Relaxed point defects in Ba3Ir4Zn4 (I-43m)

Each is one defect in a periodic cell, named by the atoms that it adds and removes. Nearby atoms may have rearranged, and its site needn't be the most stable one. Unless it was free, the lattice is the bulk crystal's, which may come from another functional.

One Ba vacancy (Ba14Ir20Zn20), relaxed in r2SCAN:
54
Lattice="-7.9017 0 7.9017 7.9017 7.9017 0 -27.6559 -3.9508 3.9508" pbc="T T T"
Zn -1.609 1.524 1.522
Zn 1.611 6.385 1.517
Zn -5.494 2.385 2.399
Zn -2.265 5.423 2.479
Ir -10.909 3.005 2.998
Ir -3.008 2.999 2.996
Ir -12.819 4.895 3.006
Ir -4.909 4.893 3.008
Ba -19.753 0.002 3.674
Ba -7.898 -0.272 3.95
Ba -15.816 0.002 3.94
Ba -11.851 -0.013 3.892
Ba -23.707 -0.047 3.953
Ba -15.812 3.949 3.953
Ba -7.881 3.866 4.035
Ir -26.701 -3 4.898
Ir -20.709 3.004 4.898
Ir -12.798 2.996 4.905
Ir -4.884 2.993 4.909
Ir -10.909 4.904 4.897
Ir -3.008 4.906 4.903
Zn -21.292 -2.357 5.483
Zn -18.245 2.387 5.514
Zn -10.328 2.385 5.517
Zn -5.494 5.503 5.516
Zn -22.184 1.572 6.33
Zn -14.266 1.558 6.344
Zn -6.381 1.566 6.335
Zn -17.341 -1.583 6.358
Zn -25.392 -1.473 6.431
Zn -1.609 6.38 6.377
Ir -24.655 0.955 6.946
Ir -16.745 0.959 6.942
Ir -8.849 0.954 6.947
Ir -14.86 -0.952 6.951
Ir -22.763 -0.949 6.952
Ba -19.764 0.072 7.83
Ba -11.867 0.029 7.873
Ba -23.707 3.949 7.948
Ba -15.816 3.962 7.9
Ba -11.851 4.009 7.915
Ba -19.753 4.228 7.9
Ba -7.898 3.952 8.173
Ir -16.778 -0.939 8.841
Ir -24.651 -0.951 8.853
Ir -22.763 0.95 8.851
Ir -14.86 0.95 8.853
Zn -29.924 -1.473 9.375
Zn -25.392 1.471 9.375
Zn -22.147 -1.55 9.452
Zn -17.341 1.544 9.484
Zn -26.019 -2.443 10.344
Zn -21.292 2.419 10.259
Ir -26.701 3.004 10.902

One Ir vacancy (Ba15Ir19Zn20), relaxed in r2SCAN:
54
Lattice="-7.9017 0 7.9017 7.9017 7.9017 0 -27.6559 -3.9508 3.9508" pbc="T T T"
Zn -1.692 1.476 1.478
Zn 1.542 6.335 1.542
Zn -5.489 2.394 2.413
Zn -2.401 5.486 2.398
Ir -10.902 3.004 2.989
Ir -2.979 2.992 3.007
Ir -12.809 4.908 2.994
Ir -4.899 4.893 3.002
Ba -19.781 -0.053 3.924
Ba -15.798 -0.011 3.948
Ba -11.872 0.012 3.931
Ba -7.957 -0.028 3.894
Ba -23.635 0.061 3.962
Ba -15.873 3.986 3.986
Ba -7.906 3.962 3.954
Ir -20.706 3.004 4.88
Ir -12.814 3.004 4.901
Ir -4.895 2.992 4.923
Ir -10.903 4.907 4.9
Ir -2.992 4.914 4.91
Zn -18.276 2.267 5.429
Zn -21.313 -2.411 5.506
Zn -10.301 2.417 5.503
Zn -5.504 5.486 5.501
Zn -6.424 1.476 6.21
Zn -14.281 1.562 6.341
Zn -17.342 -1.573 6.363
Zn -25.187 -1.485 6.42
Zn -22.126 1.577 6.391
Zn -1.544 6.366 6.358
Ir -14.859 -0.963 6.944
Ir -8.855 0.938 6.948
Ir -16.764 0.961 6.941
Ir -22.728 -0.934 6.961
Ir -24.641 0.98 6.965
Ba -11.909 -0.028 7.847
Ba -19.719 3.986 7.832
Ba -19.757 -0.011 7.907
Ba -23.699 3.942 7.907
Ba -7.864 3.87 7.939
Ba -11.849 3.962 7.898
Ba -27.645 0.061 7.972
Ba -15.74 3.952 7.965
Ir -16.761 -0.963 8.846
Ir -24.646 -0.934 8.878
Ir -14.849 0.946 8.856
Ir -22.72 0.981 8.886
Zn -17.364 1.562 9.424
Zn -30.058 -1.556 9.45
Zn -22.143 -1.528 9.464
Zn -25.216 1.577 9.48
Zn -26.101 -2.411 10.294
Zn -21.304 2.452 10.302
Ir -26.727 3.004 10.9

One Zn vacancy (Ba15Ir20Zn19), relaxed in r2SCAN:
54
Lattice="-7.9017 0 7.9017 7.9017 7.9017 0 -27.6559 -3.9508 3.9508" pbc="T T T"
Zn -1.578 1.511 1.55
Zn 1.578 6.371 1.549
Zn -5.505 2.409 2.38
Zn -2.433 5.507 2.389
Ir -10.847 2.962 2.968
Ir -3.005 2.986 2.998
Ir -12.773 4.894 2.971
Ir -4.917 4.903 2.985
Ba -19.705 -0.025 3.874
Ba -11.868 -0.002 3.942
Ba -7.943 -0.005 3.929
Ba -15.776 3.889 3.916
Ba -0.06 3.954 3.93
Ba -15.84 0.021 3.993
Ba -4.004 0.037 3.998
Ba -7.886 3.923 3.956
Ba -23.677 -0.156 4.073
Ir -26.678 -3.038 4.897
Ir -20.713 2.964 4.909
Ir -12.773 2.968 4.886
Ir -4.912 2.992 4.909
Ir -10.85 4.88 4.881
Ir -3.009 4.892 4.907
Zn -21.193 -2.475 5.448
Zn -18.217 2.364 5.503
Zn -10.275 2.382 5.477
Zn -5.475 5.468 5.542
Zn -6.36 1.528 6.343
Zn -1.547 6.316 6.347
Zn -17.345 -1.58 6.37
Ir -25.462 -1.533 6.387
Zn -14.235 1.543 6.354
Zn -22.246 1.677 6.438
Ir -14.842 -0.962 6.949
Ir -24.667 0.89 6.948
Ir -16.747 0.94 6.937
Ir -8.862 0.926 6.968
Ba -15.77 4.045 7.771
Ba -19.826 -0.035 7.865
Ba -11.856 -0.048 7.868
Ba -11.778 3.873 7.902
Ba -7.84 3.945 7.942
Ba -19.698 3.984 7.917
Ir -24.664 -0.951 8.789
Ir -14.844 0.948 8.842
Ir -16.754 -0.962 8.853
Ir -22.774 0.973 8.886
Zn -25.26 1.526 9.427
Zn -17.337 1.559 9.384
Zn -30.063 -1.551 9.462
Zn -22.246 -1.491 9.575
Zn -26.039 -2.438 10.305
Zn -21.248 2.386 10.268
Ir -26.711 2.974 10.886
